Relaxed structures: Cmcm TiSi2(001) on I-4 BAsO4(100)

4 cells of TiSi2(001) on 3 of BAsO4(100), with [100] along [001]; the film is strained by −1.2% and −3.4% in the plane and +1.6% along its normal. The learned potential PET-MAD placed the film on the substrate, for up to three pairs of terminations. DFT then relaxed up to 6 Å on each side of the interface, with the rest of the substrate held and the rest of the film rigid, and the same atoms of each slab alone.

The interface (27 As, 27 B, 108 O, 56 Si and 28 Ti atoms), relaxed in r2SCAN+rVV10:
246
Lattice="0 6.8046 0 -13.3417 0 0 0 0 48" pbc="T T F"
O -10.385 4.058 7.261
O -5.937 4.058 7.261
O -1.49 4.058 7.261
O -12.418 5.933 7.952
O -7.971 5.933 7.952
O -3.524 5.933 7.952
As -11.061 4.945 8.399
As -6.614 4.945 8.399
As -2.167 4.945 8.399
B -13.204 6.535 8.896
B -8.757 6.535 8.896
B -4.31 6.535 8.896
O -10.047 6.198 9.145
O -5.6 6.198 9.145
O -1.152 6.198 9.145
O -12.642 0.785 9.604
O -8.195 0.785 9.604
O -3.748 0.785 9.604
O -11.795 4.258 9.8
O -7.348 4.258 9.8
O -2.9 4.258 9.8
O -10.142 2.603 10.081
O -5.695 2.603 10.081
O -1.248 2.603 10.081
As -8.924 1.728 10.832
As -4.477 1.728 10.832
As -0.03 1.728 10.832
B -11.128 3.441 10.783
B -6.681 3.441 10.783
B -2.234 3.441 10.783
O -12.133 2.638 11.515
O -7.686 2.638 11.515
O -3.239 2.638 11.515
O -10.395 4.206 11.808
O -5.947 4.206 11.808
O -1.5 4.206 11.808
O -9.627 0.8 12.049
O -5.18 0.8 12.049
O -0.732 0.8 12.049
O -12.349 6.006 12.315
O -7.902 6.006 12.315
O -3.455 6.006 12.315
B -8.895 0 13.042
B -4.447 0 13.042
B 0 0 13.042
As -11.118 5.103 13.042
As -6.671 5.103 13.042
As -2.224 5.103 13.042
O -9.886 6.006 13.775
O -5.439 6.006 13.775
O -0.992 6.006 13.775
O -12.608 0.798 14.034
O -8.161 0.798 14.034
O -3.714 0.798 14.034
O -11.852 4.2 14.273
O -7.404 4.2 14.273
O -2.957 4.2 14.273
O -10.126 2.604 14.532
O -5.679 2.604 14.532
O -1.232 2.604 14.532
As -8.895 1.701 15.265
As -4.447 1.701 15.265
As 0 1.701 15.265
B -11.118 3.402 15.265
B -6.671 3.402 15.265
B -2.224 3.402 15.265
O -12.11 2.604 15.999
O -7.663 2.604 15.999
O -3.216 2.604 15.999
O -10.384 4.2 16.257
O -5.937 4.2 16.257
O -1.49 4.2 16.257
O -9.628 0.798 16.497
O -5.181 0.798 16.497
O -0.734 0.798 16.497
O -12.35 6.006 16.755
O -7.902 6.006 16.755
O -3.455 6.006 16.755
B -8.895 0 17.489
B -4.447 0 17.489
B 0 0 17.489
As -11.118 5.103 17.489
As -6.671 5.103 17.489
As -2.224 5.103 17.489
O -9.886 6.006 18.223
O -5.439 6.006 18.223
O -0.992 6.006 18.223
O -12.608 0.798 18.481
O -8.161 0.798 18.481
O -3.714 0.798 18.481
O -11.852 4.2 18.721
O -7.404 4.2 18.721
O -2.957 4.2 18.721
O -10.126 2.604 18.979
O -5.679 2.604 18.979
O -1.232 2.604 18.979
As -8.895 1.701 19.713
As -4.447 1.701 19.713
As 0 1.701 19.713
B -11.118 3.402 19.713
B -6.671 3.402 19.713
B -2.224 3.402 19.713
O -12.11 2.604 20.446
O -7.663 2.604 20.446
O -3.216 2.604 20.446
O -10.384 4.2 20.705
O -5.937 4.2 20.705
O -1.49 4.2 20.705
O -9.628 0.798 20.944
O -5.181 0.798 20.944
O -0.734 0.798 20.944
O -12.35 6.006 21.203
O -7.902 6.006 21.203
O -3.455 6.006 21.203
As -11.133 5.09 21.933
As -6.674 5.105 21.927
As -2.226 5.099 21.93
B -8.908 6.788 21.927
B -4.448 6.801 21.925
B -0.007 6.798 21.936
O -9.898 5.991 22.654
O -5.442 6.002 22.66
O -1.002 5.999 22.659
O -12.625 0.78 22.945
O -8.168 0.77 22.927
O -3.718 0.811 22.911
O -11.873 4.165 23.127
O -2.95 4.177 23.135
O -7.42 4.215 23.154
O -10.149 2.565 23.417
O -5.686 2.632 23.407
O -1.236 2.575 23.48
As -8.902 1.7 24.121
As -4.426 1.758 24.106
B -6.696 3.411 24.149
As -13.335 1.683 24.18
B -11.121 3.42 24.167
B -2.199 3.448 24.196
O -12.118 2.596 24.9
O -7.685 2.592 24.861
O -3.243 2.64 24.901
O -10.444 4.242 25.097
O -5.998 4.197 25.15
O -1.551 4.286 25.134
O -5.184 0.827 25.323
O -9.594 0.766 25.372
O -0.703 0.768 25.435
O -3.232 6.328 25.712
O -12.185 6.157 25.797
O -7.713 6.208 25.806
B -4.514 6.598 25.969
B -9.043 6.493 26.053
B -0.118 6.478 26.1
As -6.671 4.992 26.493
As -11.219 4.818 26.586
As -2.373 4.918 26.575
O -9.793 5.836 26.947
O -5.277 5.903 26.901
O -0.907 5.849 27.039
O -7.255 4.035 27.678
O -12.786 3.834 28.929
O -1.88 3.833 29.057
Si -5.141 2.118 29.729
Si -3.419 3.852 29.682
Si -11.971 0.487 29.79
Ti -7.291 3.932 29.807
Si -5.114 5.634 29.823
Si -2.732 0.469 29.913
Si -9.388 2.214 29.851
Ti -0.592 2.378 29.929
Si -11.425 3.852 29.903
Ti -0.593 5.372 29.867
Si -9.367 5.567 29.926
Ti -7.285 0.488 30.01
Si -9.271 0.497 31.664
Si -0.059 0.467 31.667
Si -6.636 2.228 31.667
Si -2.572 2.188 31.691
Si -9.202 3.873 31.698
Si -6.651 5.554 31.692
Si -2.564 5.562 31.676
Ti -4.58 0.48 31.781
Ti -11.27 2.165 31.773
Si -13.314 3.893 31.774
Ti -4.576 3.88 31.843
Ti -11.266 5.597 31.75
Si -11.869 0.475 33.548
Ti -7.307 0.485 33.525
Si -2.616 0.474 33.511
Si -9.292 2.177 33.538
Si -2.594 3.881 33.532
Si -9.292 5.588 33.532
Si -5.186 2.164 33.561
Ti -0.619 2.175 33.564
Si -11.81 3.885 33.57
Ti -7.308 3.882 33.555
Si -5.181 5.598 33.566
Ti -0.618 5.59 33.572
Si -9.248 0.475 35.36
Ti -4.562 0.477 35.36
Si -0.039 0.487 35.36
Ti -11.232 2.179 35.36
Si -6.71 2.188 35.36
Si -2.577 2.176 35.36
Si -9.248 3.877 35.36
Ti -4.562 3.88 35.36
Si -0.039 3.889 35.36
Ti -11.232 5.581 35.36
Si -6.71 5.59 35.36
Si -2.577 5.578 35.36
Si -11.813 0.479 37.137
Ti -7.317 0.48 37.126
Si -2.618 0.479 37.14
Si -9.289 2.18 37.14
Si -5.143 2.18 37.137
Ti -0.646 2.181 37.126
Si -11.813 3.881 37.137
Ti -7.317 3.882 37.126
Si -2.618 3.882 37.14
Si -9.289 5.583 37.14
Si -5.143 5.582 37.137
Ti -0.646 5.583 37.126
Ti -4.58 0.478 38.928
Si -0.025 0.48 38.93
Ti -11.251 2.179 38.928
Si -6.695 2.181 38.93
Ti -4.58 3.88 38.928
Si -0.025 3.882 38.93
Ti -11.251 5.581 38.928
Si -6.695 5.583 38.93
Si -9.259 0.479 38.972
Si -2.588 2.18 38.972
Si -9.259 3.881 38.972
Si -2.588 5.582 38.972
Ti -7.311 0.478 40.668
Si -2.666 0.481 40.724
Si -9.336 2.182 40.724
Ti -0.64 2.179 40.668
Ti -7.311 3.881 40.668
Si -2.666 3.883 40.724
Si -9.336 5.585 40.724
Ti -0.64 5.582 40.668
Si -11.97 0.479 40.846
Si -5.299 2.18 40.846
Si -11.97 3.881 40.846
Si -5.299 5.582 40.846

The strained slab of Cmcm TiSi2(001) alone (56 Si and 28 Ti atoms), relaxed in r2SCAN+rVV10:
84
Lattice="0 6.8046 0 -13.3417 0 0 0 0 24" pbc="T T F"
Si -11.972 0.478 6.489
Si -5.301 2.179 6.489
Si -11.972 3.88 6.489
Si -5.301 5.581 6.489
Si -2.673 0.477 6.577
Si -9.344 2.179 6.577
Si -2.673 3.88 6.577
Si -9.344 5.581 6.577
Ti -7.319 0.478 6.653
Ti -0.647 2.179 6.654
Ti -7.319 3.88 6.654
Ti -0.647 5.581 6.654
Si -9.28 0.477 8.327
Si -2.609 2.178 8.327
Si -9.28 3.879 8.327
Si -2.609 5.581 8.328
Ti -4.615 0.478 8.385
Si -0.044 0.478 8.386
Ti -11.286 2.179 8.385
Si -6.715 2.179 8.386
Ti -4.615 3.88 8.385
Si -0.044 3.881 8.386
Ti -11.286 5.581 8.385
Si -6.715 5.582 8.386
Si -11.851 0.477 10.195
Ti -7.327 0.479 10.202
Si -2.651 0.476 10.176
Si -9.322 2.178 10.176
Si -5.18 2.178 10.195
Ti -0.656 2.18 10.202
Si -11.851 3.879 10.195
Ti -7.327 3.881 10.202
Si -2.651 3.879 10.176
Si -9.322 5.58 10.176
Si -5.18 5.581 10.195
Ti -0.656 5.583 10.202
Si -9.27 0.473 12.003
Ti -4.584 0.476 12.003
Si -0.061 0.485 12.003
Ti -11.255 2.177 12.003
Si -6.732 2.186 12.003
Si -2.6 2.174 12.003
Si -9.27 3.875 12.003
Ti -4.584 3.878 12.003
Si -0.061 3.887 12.003
Ti -11.255 5.579 12.003
Si -6.732 5.588 12.003
Si -2.6 5.576 12.003
Si -11.836 0.477 13.78
Ti -7.34 0.478 13.769
Si -2.64 0.477 13.783
Si -9.311 2.178 13.783
Si -5.165 2.178 13.78
Ti -0.669 2.179 13.769
Si -11.836 3.879 13.78
Ti -7.34 3.88 13.769
Si -2.64 3.88 13.783
Si -9.311 5.581 13.783
Si -5.165 5.58 13.78
Ti -0.669 5.582 13.769
Si -9.281 0.477 15.616
Ti -4.603 0.476 15.571
Si -0.047 0.478 15.573
Ti -11.274 2.177 15.571
Si -6.718 2.179 15.573
Si -2.61 2.178 15.616
Si -9.281 3.879 15.616
Ti -4.603 3.878 15.571
Si -0.047 3.88 15.573
Ti -11.274 5.579 15.571
Si -6.718 5.581 15.573
Si -2.61 5.58 15.616
Ti -7.333 0.476 17.311
Ti -0.663 2.177 17.311
Ti -7.333 3.879 17.311
Ti -0.663 5.58 17.311
Si -2.688 0.479 17.367
Si -9.359 2.18 17.367
Si -2.688 3.881 17.367
Si -9.359 5.583 17.367
Si -11.992 0.477 17.489
Si -5.322 2.178 17.489
Si -11.992 3.879 17.489
Si -5.322 5.58 17.489
